Relaxed structures: Fm-3m LaSb(100) on R-3 CaSnO3(0001)

6 cells of LaSb(100) on 5 of CaSnO3(0001), with [01-1] along [10-10]; the film is strained by +3.1% and −0.8% in the plane and +0.0% along its normal. The learned potential PET-MAD placed the film on the substrate, for up to three pairs of terminations. DFT then relaxed up to 6 Å on each side of the interface, with the rest of the substrate held and the rest of the film rigid, and the same atoms of each slab alone.

The interface (40 Ca, 24 La, 120 O, 24 Sb and 40 Sn atoms), relaxed in r2SCAN+rVV10:
248
Lattice="0 9.5325 0 -13.7589 -4.7662 0 0 0 44.8" pbc="T T F"
Ca -11.006 -0.001 6.893
Ca -5.503 -0.001 6.893
Ca 0.001 -0.001 6.893
Ca -8.254 4.766 6.893
Ca -2.751 4.766 6.893
O -12.688 -2.998 7.562
O -10.008 -1.811 7.563
O -13.076 0.041 7.56
O -7.572 0.041 7.56
O -2.069 0.041 7.56
O -9.937 1.768 7.562
O -4.433 1.768 7.562
O -12.76 2.955 7.563
O -7.257 2.955 7.563
O -1.753 2.955 7.563
O -10.324 4.807 7.56
O -4.821 4.807 7.56
O -7.185 6.534 7.562
O -1.681 6.534 7.562
O -4.505 7.722 7.563
Sn -8.254 -1.59 8.584
Sn -11.006 3.176 8.584
Sn -5.502 3.176 8.584
Sn 0.001 3.176 8.584
Sn -2.75 7.942 8.584
Sn -11.006 -3.179 8.799
Sn -8.255 1.588 8.799
Sn -2.751 1.588 8.799
Sn -5.503 6.354 8.799
Sn 0.001 6.354 8.799
O -9.232 -2.936 9.869
O -12.104 -1.765 9.87
O -6.6 -1.765 9.87
O -8.928 -0.069 9.871
O -3.425 -0.069 9.871
O -11.984 1.83 9.869
O -6.48 1.83 9.869
O -0.977 1.83 9.869
O -9.352 3.001 9.87
O -3.848 3.001 9.87
O -11.68 4.697 9.871
O -6.177 4.697 9.871
O -0.673 4.697 9.871
O -3.729 6.596 9.869
O -1.096 7.768 9.87
Ca -11.006 -0.001 10.82
Ca -5.502 -0.002 10.82
Ca -8.254 4.765 10.82
Ca -2.75 4.765 10.82
Ca 0.001 9.531 10.82
Ca -8.255 -1.589 11.697
Ca -11.007 3.177 11.697
Ca -5.504 3.178 11.697
Ca 0 3.178 11.697
Ca -2.752 7.944 11.697
O -12.797 -3.442 12.634
O -10.341 -1.495 12.634
O -4.838 -1.495 12.634
O -12.635 0.171 12.634
O -7.131 0.171 12.634
O -1.628 0.171 12.634
O -10.046 1.324 12.634
O -4.542 1.324 12.634
O -13.093 3.271 12.634
O -7.589 3.271 12.634
O -2.086 3.271 12.634
O -9.883 4.937 12.634
O -4.38 4.937 12.634
O -7.294 6.091 12.634
O -1.79 6.091 12.634
Sn -11.007 -3.178 13.608
Sn -8.255 1.589 13.608
Sn -2.752 1.589 13.608
Sn -5.504 6.355 13.608
Sn 0 6.355 13.608
Sn -11.007 0 13.988
Sn -5.504 0 13.988
Sn 0 0 13.988
Sn -8.255 4.766 13.988
Sn -2.752 4.766 13.988
O -11.673 -1.683 14.962
O -6.17 -1.683 14.962
O -9.217 0.264 14.962
O -3.713 0.264 14.962
O -12.131 1.418 14.962
O -6.628 1.418 14.962
O -1.124 1.418 14.962
O -8.921 3.084 14.962
O -3.418 3.084 14.962
O -11.969 5.031 14.962
O -6.465 5.031 14.962
O -0.962 5.031 14.962
O -9.379 6.184 14.962
O -3.876 6.184 14.962
O -0.666 7.85 14.962
Ca -8.255 -1.589 15.899
Ca -11.007 3.177 15.899
Ca -5.504 3.178 15.899
Ca 0 3.178 15.899
Ca -2.752 7.944 15.899
Ca -11.007 -3.178 16.782
Ca -8.255 1.589 16.782
Ca -2.752 1.589 16.782
Ca -5.504 6.355 16.782
Ca 0 6.355 16.782
O -13.093 -3.084 17.719
O -9.883 -1.418 17.719
O -4.38 -1.418 17.719
O -12.797 -0.264 17.719
O -7.294 -0.264 17.719
O -1.79 -0.264 17.719
O -10.341 1.683 17.719
O -4.838 1.683 17.719
O -12.635 3.348 17.719
O -7.131 3.348 17.719
O -1.628 3.348 17.719
O -10.046 4.502 17.719
O -4.542 4.502 17.719
O -7.589 6.449 17.719
O -2.086 6.449 17.719
Sn -11.007 0 18.692
Sn -5.504 0 18.692
Sn 0 0 18.692
Sn -8.255 4.766 18.692
Sn -2.752 4.766 18.692
Sn -8.255 -1.589 19.073
Sn -11.007 3.177 19.073
Sn -5.504 3.178 19.073
Sn 0 3.178 19.073
Sn -2.752 7.944 19.073
O -11.969 -1.324 20.046
O -6.465 -1.324 20.046
O -9.379 -0.171 20.046
O -3.876 -0.171 20.046
O -11.673 1.495 20.046
O -6.17 1.495 20.046
O -0.666 1.495 20.046
O -9.217 3.442 20.046
O -3.713 3.442 20.046
O -12.131 4.596 20.046
O -6.628 4.596 20.046
O -1.124 4.596 20.046
O -8.921 6.261 20.046
O -3.418 6.261 20.046
O -0.962 8.208 20.046
Ca -11.014 -3.175 20.981
Ca -13.757 1.571 21.001
Ca -8.249 1.598 21.017
Ca -2.752 1.599 20.968
Ca -5.501 6.355 20.997
Ca -5.498 -0.011 21.834
Ca -8.26 4.792 21.837
Ca -0.025 9.507 21.818
Ca -10.983 -0.006 21.868
Ca -2.775 4.787 21.875
O -10.074 -1.885 22.764
O -2.05 0.09 22.793
O -9.91 1.796 22.801
O -4.507 1.768 22.816
O -1.806 2.929 22.77
O -10.315 4.814 22.845
O -4.86 4.843 22.816
O -1.626 6.569 22.779
O -4.557 7.704 22.8
O -12.75 -3.089 22.897
O -13.001 0.069 22.898
O -7.494 0.102 22.908
O -12.811 2.943 22.874
O -7.376 2.992 22.938
O -7.19 6.537 22.857
Sn -8.296 -1.589 23.892
Sn -11.028 3.156 23.856
Sn -5.563 3.21 23.922
Sn -0.066 3.181 23.907
Sn -2.753 7.947 23.851
Sn -11.043 -3.206 24.111
Sn -2.819 1.604 24.062
Sn -5.512 6.381 24.135
Sn -8.318 1.582 24.185
Sn -0.036 6.366 24.159
O -9.136 -0.07 24.936
O -3.431 -0.058 25.014
O -0.788 4.735 25.013
O -9.339 -2.876 25.121
O -3.935 2.918 25.124
O -6.172 4.757 25.136
O -3.731 6.604 25.072
O -12.201 -1.954 25.21
O -6.64 -1.827 25.248
O -12.033 1.873 25.243
O -1.19 1.983 25.209
O -11.605 4.641 25.194
O -1.122 7.745 25.191
O -6.661 1.968 25.333
O -9.502 2.876 25.273
Ca -0.043 0.146 25.525
Ca -8.324 4.774 25.527
Ca -5.506 0.068 25.598
Ca -2.86 4.719 25.747
Ca -11.14 -0.133 25.763
La -11.132 2.809 27.449
Sb -13.457 0.165 28.285
Sb -8.949 0.172 28.271
La -6.577 2.537 28.258
La -1.994 7.328 28.319
La -6.642 -2.228 28.351
Sb -13.463 -4.635 28.507
La -11.203 -2.262 28.527
Sb -4.327 0.15 28.452
La -1.957 2.495 28.488
Sb -8.863 4.928 28.482
Sb -4.269 4.918 28.485
Sb -6.618 -2.223 31.602
La -13.443 0.215 31.584
La -8.914 0.211 31.573
La -4.322 0.151 31.649
Sb -11.177 2.55 31.605
Sb -6.597 2.536 31.573
Sb -1.993 2.532 31.647
Sb -2.01 7.31 31.587
Sb -11.184 -2.228 31.654
La -13.45 4.87 31.679
La -8.902 4.878 31.66
La -4.31 4.928 31.651
Sb -13.485 -4.612 34.867
La -11.182 -2.228 34.908
La -6.596 -2.228 34.908
Sb -13.485 0.155 34.867
Sb -8.898 0.155 34.867
Sb -4.312 0.155 34.867
La -11.182 2.538 34.908
La -6.596 2.538 34.908
La -2.01 2.538 34.908
Sb -8.898 4.921 34.867
Sb -4.312 4.921 34.867
La -2.01 7.304 34.908
La -13.479 -4.603 38.016
La -13.479 0.163 38.016
La -8.893 0.163 38.016
La -4.307 0.163 38.016
La -8.893 4.929 38.016
La -4.307 4.929 38.016
Sb -11.192 -2.225 38.177
Sb -6.606 -2.225 38.177
Sb -11.192 2.541 38.177
Sb -6.606 2.541 38.177
Sb -2.019 2.541 38.177
Sb -2.019 7.307 38.177

The strained slab of Fm-3m LaSb(100) alone (24 La and 24 Sb atoms), relaxed in r2SCAN+rVV10:
48
Lattice="0 9.5325 0 -13.7589 -4.7662 0 0 0 23.04" pbc="T T F"
Sb -13.536 -4.634 6.6
Sb -13.536 0.132 6.6
Sb -8.95 0.133 6.6
Sb -4.363 0.132 6.6
Sb -8.95 4.899 6.6
Sb -4.364 4.899 6.6
La -11.241 -2.249 6.736
La -6.655 -2.25 6.737
La -11.241 2.517 6.737
La -6.654 2.517 6.736
La -2.068 2.517 6.737
La -2.068 7.283 6.737
La -13.533 -4.637 9.868
Sb -11.241 -2.253 9.911
Sb -6.655 -2.253 9.911
La -13.533 0.129 9.867
La -8.947 0.129 9.867
La -4.36 0.129 9.868
Sb -11.241 2.513 9.911
Sb -6.655 2.513 9.911
Sb -2.068 2.513 9.911
La -8.946 4.896 9.868
La -4.36 4.895 9.867
Sb -2.068 7.279 9.911
Sb -13.535 -4.645 13.128
Sb -13.535 0.122 13.128
Sb -8.949 0.121 13.128
Sb -4.363 0.122 13.128
Sb -8.949 4.888 13.128
Sb -4.363 4.888 13.128
La -11.233 -2.261 13.168
La -6.647 -2.261 13.168
La -11.233 2.505 13.168
La -6.647 2.505 13.168
La -2.06 2.505 13.168
La -2.06 7.271 13.168
La -13.53 -4.636 16.276
La -13.53 0.13 16.276
La -8.943 0.13 16.276
La -4.357 0.13 16.276
La -8.943 4.896 16.276
La -4.357 4.896 16.276
Sb -11.242 -2.258 16.437
Sb -6.656 -2.258 16.437
Sb -11.242 2.508 16.437
Sb -6.656 2.508 16.437
Sb -2.07 2.508 16.437
Sb -2.07 7.274 16.437
